Relaxed structures: F-43m AlSb(110) on P3221 SiO2(10-11)

4 cells of AlSb(110) on 3 of SiO2(10-11), with [1-1-2] along [2-1-1-3]; the film is strained by −3.2% and −3.9% in the plane and +2.5% along its normal. The learned potential PET-MAD placed the film on the substrate, for up to three pairs of terminations. DFT then relaxed up to 6 Å on each side of the interface, with the rest of the substrate held and the rest of the film rigid, and the same atoms of each slab alone.

The interface (44 Al, 108 O, 44 Sb and 54 Si atoms), relaxed in r2SCAN+rVV10:
250
Lattice="2.437 6.8404 0 -12.185 6.8404 0 0 0 57.6" pbc="T T F"
O -8.968 6.982 7.203
O -4.094 6.982 7.203
O 0.78 6.982 7.203
O -6.568 5.485 7.35
O -1.694 5.485 7.35
O -9.005 12.325 7.35
Si -7.606 6.693 7.814
Si -2.732 6.693 7.814
Si 2.142 6.693 7.814
O -3.172 3.316 7.935
O -10.483 10.157 7.935
O -5.609 10.157 7.935
Si -6.869 4.304 8.393
Si -1.995 4.304 8.393
Si -9.306 11.144 8.393
O -11.675 7.887 8.548
O -6.801 7.887 8.548
O -1.927 7.887 8.548
Si -4.204 2.579 8.941
Si 0.67 2.579 8.941
Si -6.641 9.419 8.941
O -5.615 3.442 8.957
O -0.741 3.442 8.957
O -8.052 10.282 8.957
O -7.765 5.482 9.392
O -2.891 5.482 9.392
O -10.202 12.323 9.392
O -3.419 2.608 10.39
O -10.73 9.449 10.39
O -5.856 9.449 10.39
Si -8.576 5.924 10.782
Si -3.702 5.924 10.782
Si 1.172 5.924 10.782
O -8.772 7.538 10.761
O -3.898 7.538 10.761
O 0.976 7.538 10.761
O -5.158 5.261 10.983
O -0.284 5.261 10.983
O -7.595 12.101 10.983
Si -2.355 1.904 11.4
Si -9.666 8.745 11.4
Si -4.792 8.745 11.4
O -1.33 3.045 11.979
O -7.618 5.372 11.958
O -2.744 5.372 11.958
O -8.641 9.886 11.979
O -3.767 9.886 11.979
O -10.055 12.213 11.958
Si -6.179 4.657 12.106
Si -1.305 4.657 12.106
Si -8.616 11.497 12.106
O -10.51 8.105 12.616
O -5.636 8.105 12.616
O -0.762 8.105 12.616
O -5.636 5.041 13.574
O -0.762 5.041 13.574
O -8.073 11.881 13.574
Si -11.053 8.488 14.084
Si -6.179 8.488 14.084
Si -1.305 8.488 14.084
O -3.767 3.26 14.211
O 1.107 3.26 14.211
O -6.204 10.1 14.211
O -0.345 1.033 14.279
O -7.656 7.874 14.279
O -2.782 7.874 14.279
Si -4.701 4.455 14.756
Si 0.173 4.455 14.756
Si -7.138 11.295 14.756
O -10.093 7.877 15.232
O -5.219 7.877 15.232
O -0.345 7.877 15.232
O -8.641 5.65 15.301
O -3.767 5.65 15.301
O 1.107 5.65 15.301
Si -8.616 7.262 15.427
Si -3.742 7.262 15.427
Si 1.132 7.262 15.427
O -5.636 3.869 15.937
O -0.762 3.869 15.937
O -8.073 10.709 15.937
O -0.762 0.805 16.895
O -8.073 7.645 16.895
O -3.199 7.645 16.895
Si -6.179 4.253 17.406
Si -1.305 4.253 17.406
Si -8.616 11.093 17.406
O -6.204 5.864 17.532
O -1.33 5.864 17.532
O -8.641 12.705 17.532
O -2.782 3.638 17.601
O -10.093 10.478 17.601
O -5.219 10.478 17.601
Si -12.012 7.059 18.077
Si -7.138 7.059 18.077
Si -2.264 7.059 18.077
O -5.219 3.641 18.554
O -0.345 3.641 18.554
O -11.078 8.255 18.622
O -6.204 8.255 18.622
O -1.33 8.255 18.622
O -7.656 10.481 18.554
Si -3.742 3.026 18.749
Si -11.053 9.866 18.749
Si -6.179 9.866 18.749
O -8.073 6.474 19.259
O -3.199 6.474 19.259
O 1.675 6.474 19.259
O -3.199 3.41 20.217
O -10.51 10.25 20.217
O -5.636 10.25 20.217
Si -8.519 6.95 20.723
Si 1.159 6.857 20.744
O -8.427 8.568 20.695
Si -3.693 6.802 20.771
O -1.445 1.614 20.91
O -3.854 8.403 20.944
O -5.117 6.089 20.999
O -0.254 6.137 21.018
O -10.019 6.468 21
Si -9.383 9.738 21.248
Si -4.782 9.628 21.423
Si -2.336 2.832 21.471
O -8.483 10.98 21.725
O -7.576 6.3 21.854
O -2.672 6.28 21.919
O 2.195 6.356 21.864
O -6.265 3.958 21.978
O -1.359 3.988 22.024
Si -6.166 5.563 22.108
Si -8.53 12.559 22.065
Si -1.231 5.591 22.181
O -10.196 9.11 22.49
O -5.829 9.165 22.587
O -3.22 2.344 22.767
O -10.509 5.925 23.591
O -5.72 5.902 23.609
O -0.685 5.906 23.679
O 1.514 4.521 23.779
Si -10.365 9.79 23.931
Si -5.737 9.646 24.131
O -6.026 11.222 24.254
Si -3.35 2.707 24.354
O -3.909 4.202 24.509
O -4.186 9.393 24.549
O 0.609 2.175 24.618
Si 0.638 5.615 24.595
Si -9.396 5.628 24.714
O -8.47 6.955 24.816
O 1.433 7.013 24.755
O -9.001 9.605 24.758
Si -4.816 5.489 24.872
O -3.79 6.736 25.044
O -1.919 2.608 25.125
O -6.618 8.754 25.148
O -1.868 8.493 25.156
Si -0.669 1.605 25.374
Si -3.451 8.245 25.408
Si -8.177 8.408 25.505
O 0.418 5.061 26.068
O -7.647 12.121 26.144
O -5.701 5.274 26.189
Al -6.507 4.668 27.565
Sb 0.403 1.875 27.73
Al 0.118 4.518 27.662
Sb -2.394 5.16 27.674
Al -9.139 8.151 27.733
Sb -4.138 8.887 27.792
Sb -9.048 5.514 27.86
Al -2.027 7.54 28.513
Sb 1.596 5.294 29.83
Al -5.554 7.98 29.926
Al -8.056 11.439 29.943
Al -0.634 1.045 30.021
Sb -5.687 5.384 30.017
Sb -8.025 8.844 30.015
Al -3.176 4.628 30.089
Sb -3.041 2.003 30.216
Sb 0.515 1.939 32.235
Al -6.843 4.579 32.249
Al 0.568 4.56 32.183
Sb -9.329 5.385 32.208
Al -9.188 7.99 32.239
Sb -4.415 8.8 32.198
Sb -1.93 5.362 32.286
Al -1.934 7.962 32.306
Al -0.694 1.145 34.473
Sb -3.178 1.958 34.473
Al -3.131 4.565 34.473
Sb -5.615 5.378 34.473
Sb 1.696 5.378 34.473
Al -5.568 7.986 34.473
Sb -8.052 8.798 34.473
Al -8.005 11.406 34.473
Sb 0.477 1.958 36.708
Al -6.787 4.565 36.707
Al 0.524 4.565 36.707
Sb -9.271 5.378 36.708
Sb -1.96 5.378 36.708
Al -9.224 7.985 36.707
Al -1.913 7.985 36.707
Sb -4.397 8.798 36.708
Al -0.694 1.145 38.942
Sb -3.178 1.958 38.942
Al -3.131 4.565 38.942
Sb -5.615 5.378 38.942
Sb 1.696 5.378 38.942
Al -5.568 7.986 38.942
Sb -8.052 8.798 38.942
Al -8.005 11.406 38.942
Sb 0.477 1.958 41.177
Al -6.787 4.565 41.177
Al 0.524 4.565 41.177
Sb -9.271 5.378 41.177
Sb -1.96 5.378 41.177
Al -9.224 7.985 41.177
Al -1.913 7.985 41.177
Sb -4.397 8.798 41.177
Al -0.694 1.145 43.411
Sb -3.178 1.958 43.412
Al -3.131 4.565 43.411
Sb -5.615 5.378 43.412
Sb 1.696 5.378 43.412
Al -5.568 7.986 43.411
Sb -8.052 8.798 43.412
Al -8.005 11.406 43.411
Al -6.814 4.558 45.605
Al 0.497 4.558 45.605
Al -9.251 7.978 45.605
Al -1.94 7.978 45.605
Sb 0.443 1.946 45.675
Sb -9.305 5.366 45.675
Sb -1.994 5.366 45.675
Sb -4.431 8.786 45.675
Sb -3.184 1.972 47.809
Sb -5.621 5.393 47.809
Sb 1.69 5.393 47.809
Sb -8.058 8.813 47.809
Al -0.679 1.173 47.995
Al -3.116 4.593 47.995
Al -5.553 8.014 47.995
Al -7.99 11.434 47.995
Al -7.218 4.271 49.547
Al 0.094 4.271 49.547
Al -9.654 7.691 49.547
Al -2.343 7.691 49.547
Sb 0.273 1.824 50.406
Sb -2.164 5.244 50.406
Sb -4.601 8.664 50.406
Sb -7.038 12.084 50.406

The strained slab of F-43m AlSb(110) alone (44 Al and 44 Sb atoms), relaxed in r2SCAN+rVV10:
88
Lattice="2.437 6.8404 0 -12.185 6.8404 0 0 0 36" pbc="T T F"
Sb 0.275 1.815 6.522
Sb -2.163 5.235 6.522
Sb -4.599 8.655 6.522
Sb -7.036 12.075 6.522
Al -7.2 4.274 7.361
Al 0.111 4.274 7.361
Al -9.637 7.694 7.361
Al -2.326 7.694 7.361
Al -0.673 1.169 8.945
Al -3.11 4.589 8.945
Al -5.547 8.01 8.945
Al -7.984 11.43 8.945
Sb -3.174 1.969 9.12
Sb -5.611 5.389 9.12
Sb 1.7 5.389 9.12
Sb -8.048 8.809 9.12
Sb 0.444 1.942 11.26
Al -6.809 4.559 11.333
Al 0.502 4.559 11.333
Sb -9.304 5.363 11.26
Sb -1.993 5.362 11.26
Al -9.246 7.979 11.333
Al -1.935 7.979 11.333
Sb -4.43 8.783 11.26
Al -0.699 1.15 13.531
Sb -3.183 1.962 13.532
Al -3.136 4.57 13.531
Sb -5.62 5.383 13.532
Sb 1.691 5.383 13.532
Al -5.573 7.99 13.531
Sb -8.057 8.803 13.532
Al -8.01 11.41 13.531
Sb 0.473 1.962 15.766
Al -6.792 4.57 15.766
Al 0.519 4.57 15.766
Sb -9.275 5.383 15.766
Sb -1.964 5.383 15.766
Al -9.229 7.99 15.766
Al -1.918 7.99 15.766
Sb -4.401 8.803 15.766
Al -0.699 1.15 18.001
Sb -3.183 1.962 18.001
Al -3.136 4.57 18.001
Sb -5.62 5.383 18.001
Sb 1.691 5.383 18.001
Al -5.573 7.99 18.001
Sb -8.057 8.803 18.001
Al -8.01 11.41 18.001
Sb 0.473 1.962 20.236
Al -6.792 4.57 20.235
Al 0.519 4.57 20.235
Sb -9.275 5.383 20.236
Sb -1.964 5.383 20.236
Al -9.229 7.99 20.235
Al -1.918 7.99 20.235
Sb -4.401 8.803 20.236
Al -0.699 1.15 22.47
Sb -3.183 1.962 22.47
Al -3.136 4.57 22.47
Sb -5.62 5.383 22.47
Sb 1.691 5.383 22.47
Al -5.573 7.99 22.47
Sb -8.057 8.803 22.47
Al -8.01 11.41 22.47
Sb 0.439 1.95 24.734
Al -6.819 4.563 24.664
Al 0.492 4.563 24.664
Sb -9.31 5.371 24.734
Sb -1.999 5.371 24.734
Al -9.256 7.983 24.664
Al -1.945 7.983 24.664
Sb -4.436 8.791 24.734
Sb -3.188 1.977 26.868
Sb -5.625 5.397 26.868
Sb 1.686 5.397 26.868
Sb -8.062 8.818 26.868
Al -0.684 1.178 27.054
Al -3.121 4.598 27.054
Al -5.558 8.018 27.054
Al -7.995 11.438 27.054
Al -7.222 4.275 28.606
Al 0.089 4.275 28.606
Al -9.659 7.695 28.606
Al -2.348 7.695 28.606
Sb 0.268 1.829 29.465
Sb -2.169 5.249 29.465
Sb -4.606 8.669 29.465
Sb -7.043 12.089 29.465

The interface (44 Al, 108 O, 44 Sb and 54 Si atoms), relaxed in r2SCAN+rVV10:
250
Lattice="2.437 6.8404 0 -12.185 6.8404 0 0 0 57.6" pbc="T T F"
O -0.618 2.595 6.604
O -7.929 9.435 6.604
O -3.055 9.435 6.604
Si -1.241 3.105 7.897
Si -8.552 9.945 7.897
Si -3.678 9.945 7.897
O -6.097 4.836 8.096
O -1.223 4.836 8.096
O -8.534 11.677 8.096
O -2.802 2.795 8.284
O -10.113 9.635 8.284
O -5.239 9.635 8.284
Si -6.719 5.871 9.059
Si -1.845 5.871 9.059
Si -9.156 12.712 9.059
O -11.034 7.322 9.155
O -6.16 7.322 9.155
O -1.286 7.322 9.155
Si -3.779 2.146 9.346
O -0.416 2.668 9.292
Si -11.091 8.986 9.346
Si -6.216 8.986 9.346
O -7.727 9.509 9.292
O -2.853 9.509 9.292
O -8.015 5.514 9.901
O -3.141 5.514 9.901
O 1.733 5.514 9.901
O -3.243 2.411 10.853
O -10.554 9.251 10.853
O -5.68 9.251 10.853
Si -8.625 5.906 11.375
Si -3.751 5.906 11.375
Si 1.123 5.906 11.375
O -5.261 5.304 11.47
O -0.387 5.304 11.47
O -8.641 7.499 11.479
O -3.767 7.499 11.479
O 1.107 7.499 11.479
O -7.698 12.145 11.47
Si -2.279 1.862 12.005
Si -9.59 8.702 12.005
Si -4.716 8.702 12.005
O -1.33 3.045 12.55
O -7.673 5.252 12.491
O -2.799 5.252 12.491
O -8.641 9.886 12.55
O -3.767 9.886 12.55
O -10.11 12.092 12.491
Si -6.179 4.657 12.677
Si -1.305 4.657 12.677
Si -8.616 11.497 12.677
O -10.51 8.105 13.186
O -5.636 8.105 13.186
O -0.762 8.105 13.186
O -5.636 5.041 14.145
O -0.762 5.041 14.145
O -8.073 11.881 14.145
Si -11.053 8.488 14.655
Si -6.179 8.488 14.655
Si -1.305 8.488 14.655
O -0.345 1.033 14.85
O -3.767 3.26 14.781
O 1.107 3.26 14.781
O -7.656 7.874 14.85
O -2.782 7.874 14.85
O -6.204 10.1 14.781
Si -4.701 4.455 15.326
Si 0.173 4.455 15.326
Si -7.138 11.295 15.326
O -10.093 7.877 15.803
O -5.219 7.877 15.803
O -0.345 7.877 15.803
O -8.641 5.65 15.871
O -3.767 5.65 15.871
O 1.107 5.65 15.871
Si -8.616 7.262 15.998
Si -3.742 7.262 15.998
Si 1.132 7.262 15.998
O -5.636 3.869 16.508
O -0.762 3.869 16.508
O -8.073 10.709 16.508
O -0.762 0.805 17.466
O -8.073 7.645 17.466
O -3.199 7.645 17.466
Si -6.179 4.253 17.976
Si -1.305 4.253 17.976
Si -8.616 11.093 17.976
O -6.204 5.864 18.103
O -1.33 5.864 18.103
O -8.641 12.705 18.103
O -2.782 3.638 18.171
O -10.093 10.478 18.171
O -5.219 10.478 18.171
Si -12.012 7.059 18.648
Si -7.138 7.059 18.648
Si -2.264 7.059 18.648
O -5.219 3.641 19.125
O -0.345 3.641 19.125
O -7.656 10.481 19.125
O -11.078 8.255 19.193
O -6.204 8.255 19.193
O -1.33 8.255 19.193
Si -3.742 3.026 19.32
Si -11.053 9.866 19.32
Si -6.179 9.866 19.32
O -8.073 6.474 19.829
O -3.199 6.474 19.829
O 1.675 6.474 19.829
O -3.199 3.41 20.788
O -10.51 10.25 20.788
O -5.636 10.25 20.788
Si 1.277 6.867 21.344
O -1.236 1.642 21.37
Si -8.442 6.825 21.379
Si -3.658 6.763 21.373
O -8.601 8.434 21.41
O -4.024 8.325 21.589
O -4.946 5.853 21.691
O -0.138 6.209 21.682
O -9.813 6.11 21.802
Si -2.197 2.814 21.905
Si -9.55 9.629 21.915
Si -4.895 9.598 22.068
O -1.284 4.014 22.432
O -9.862 13.162 22.438
O -7.339 6.365 22.472
O -2.547 6.358 22.47
O -8.609 10.785 22.497
O -6.357 3.893 22.651
Si -6.043 5.459 22.805
Si -1.161 5.585 22.757
Si -8.511 12.366 22.785
O -3.168 2.179 23.031
O -10.591 9.083 22.999
O -5.998 9.201 23.187
O -5.533 5.689 24.345
O -0.688 5.734 24.294
O -8.223 12.507 24.364
Si -3.668 2.614 24.487
Si -11.118 9.437 24.465
O -0.524 2.333 24.551
O -3.379 4.197 24.695
O -2.804 9.211 24.692
Si -6.386 9.2 24.761
O 1.348 4.145 24.866
O -7.78 8.438 25.01
Si -4.229 5.431 25.301
O -3.29 6.724 25.26
Si 0.454 5.42 25.429
O 1.438 6.74 25.401
O -10.393 8.362 25.402
O -6.595 10.688 25.354
O -5.163 8.505 25.545
O -2.863 1.758 25.591
Si -1.257 1.47 25.699
Si -3.583 8.244 25.729
Si -7.445 12.014 25.695
O -8.766 6.29 26.002
Si -8.962 7.902 25.987
O -0.78 1.976 27.151
O -3.055 8.426 27.214
O -9.033 8.336 27.493
Sb -4.436 4.949 27.921
Al 0.574 5.511 27.934
Sb -8.913 11.922 27.968
Al -2.002 9.174 28.34
Sb -6.095 8.883 28.478
Sb -1.966 1.282 28.638
Al -8.616 9.406 28.749
Al -6.435 6.372 28.854
Al -3.007 5.812 30.297
Sb -0.524 4.896 30.351
Al -10.272 5.907 30.368
Al -0.554 2.304 30.666
Sb -7.787 5.1 30.698
Sb -2.818 8.407 30.726
Sb -10.209 8.506 30.652
Al -5.25 9.312 30.838
Sb -4.071 5.043 32.698
Al 0.647 5.735 32.71
Sb -8.988 11.912 32.699
Sb -1.673 1.512 32.89
Al -4.095 2.428 32.899
Al -6.563 5.888 32.888
Sb -6.589 8.484 32.912
Al -9.069 9.3 32.867
Al -0.507 2.411 35.06
Sb -7.771 5.018 35.06
Sb -0.46 5.018 35.06
Al -10.255 5.831 35.06
Al -2.944 5.831 35.06
Sb -10.208 8.439 35.06
Sb -2.897 8.439 35.06
Al -5.381 9.251 35.06
Sb -1.679 1.598 37.295
Al -4.162 2.411 37.295
Sb -4.116 5.018 37.295
Al -6.599 5.831 37.295
Al 0.712 5.831 37.295
Sb -6.553 8.439 37.295
Al -9.036 9.251 37.295
Sb -8.99 11.859 37.295
Al -0.507 2.411 39.529
Sb -7.771 5.018 39.53
Sb -0.46 5.018 39.53
Al -10.255 5.831 39.529
Al -2.944 5.831 39.529
Sb -10.208 8.439 39.53
Sb -2.897 8.439 39.53
Al -5.381 9.251 39.529
Sb -1.679 1.598 41.764
Al -4.162 2.411 41.764
Sb -4.116 5.018 41.764
Al -6.599 5.831 41.764
Al 0.712 5.831 41.764
Sb -6.553 8.439 41.764
Al -9.036 9.251 41.764
Sb -8.99 11.859 41.764
Al -0.507 2.411 43.999
Sb -7.771 5.018 43.999
Sb -0.46 5.018 43.999
Al -10.255 5.831 43.999
Al -2.944 5.831 43.999
Sb -10.208 8.439 43.999
Sb -2.897 8.439 43.999
Al -5.381 9.251 43.999
Al -4.135 2.418 46.193
Al -6.572 5.838 46.193
Al 0.739 5.838 46.193
Al -9.009 9.259 46.193
Sb -1.644 1.61 46.263
Sb -4.082 5.03 46.263
Sb -6.519 8.451 46.263
Sb -8.956 11.871 46.263
Sb -7.766 5.004 48.396
Sb -0.455 5.004 48.396
Sb -10.203 8.424 48.396
Sb -2.892 8.424 48.396
Al -0.522 2.383 48.582
Al -10.27 5.803 48.582
Al -2.959 5.803 48.582
Al -5.396 9.223 48.582
Al -3.732 2.706 50.135
Al -6.169 6.126 50.135
Al 1.142 6.126 50.135
Al -8.606 9.546 50.135
Sb -1.474 1.732 50.994
Sb -3.911 5.152 50.994
Sb -6.348 8.573 50.994
Sb -8.785 11.993 50.994
